Relaxed point defects in Nb3Si (I-4)

Each is one defect in a periodic cell, named by the atoms that it adds and removes. Nearby atoms may have rearranged, and its site needn't be the most stable one. Unless it was free, the lattice is the bulk crystal's, which may come from another functional.

One interstitial C atom (CNb48Si16), relaxed in r2SCAN with the lattice free:
65
Lattice="0.0064 0.0385 10.314 0.0064 -10.3236 5.1182 10.2757 -0.0225 -5.1505" pbc="T T T"
Nb 10.118 -1.506 -3.961
Nb 7.382 -2.05 -2.604
Si 10.113 -2.209 -1.42
Nb 8.135 -3.291 -0.066
Nb 6.116 -0.876 -0.057
Nb 9.437 -6.198 0.048
Nb 3.158 -2.235 -0.05
C 8.126 -1.266 0.56
Si 5.357 -3.027 1.227
Nb 10.138 -1.441 1.209
Nb 6.606 -5.315 1.333
Nb 3.663 -5.052 1.344
Si 8.144 -10.051 1.385
Si 2.135 -0.295 1.376
Nb 8.298 -7.412 2.535
Nb 1.013 -6.019 2.491
Nb 9.284 -4.319 2.497
Nb 2.033 -2.929 2.51
Nb 7.39 -1.932 2.515
Nb 5.983 -9.342 2.631
Nb 4.31 -0.963 2.631
Nb 4.993 -6.622 3.747
Si 9.984 -2.148 3.747
Nb 5.3 -3.671 3.806
Si 7.285 -5.436 3.931
Si 3.01 -4.876 3.939
Nb 1.462 -0.126 3.939
Nb 8.784 -10.278 3.979
Nb 4.079 -9.427 5.059
Nb 7.117 -8.058 5.102
Nb 2.231 -7.133 5.15
Nb 8.04 -3.176 5.143
Nb 3.153 -2.209 5.118
Nb 6.148 -0.84 5.101
Nb 9.445 -6.142 5.194
Nb 0.863 -4.169 5.216
Nb 0.17 -8.846 6.343
Si 4.853 -7.292 6.309
Si 5.395 -2.996 6.355
Nb 6.607 -5.305 6.493
Nb 3.666 -5 6.499
Si 2.179 -0.217 6.521
Si 8.15 -9.899 6.578
Nb 9.307 -4.317 7.648
Nb 2.913 -8.337 7.715
Nb 8.347 -7.339 7.698
Nb 1.01 -6.006 7.662
Nb 2.005 -2.904 7.691
Nb 5.971 -9.27 7.758
Nb 4.304 -0.965 7.797
Si 0.244 -8.166 8.915
Nb 4.979 -6.617 8.909
Nb 5.321 -3.651 8.963
Nb 8.821 -10.155 9.101
Si 7.275 -5.45 9.086
Si 3.014 -4.848 9.101
Nb 1.461 -0.136 9.066
Nb 4.17 -9.447 10.21
Nb 7.129 -8.067 10.271
Nb 2.239 -7.129 10.29
Nb 0.856 -4.127 10.34
Nb 0.19 -8.801 11.509
Si 4.891 -7.293 11.478
Nb 2.931 -8.301 12.87
Si 0.293 -8.138 14.064
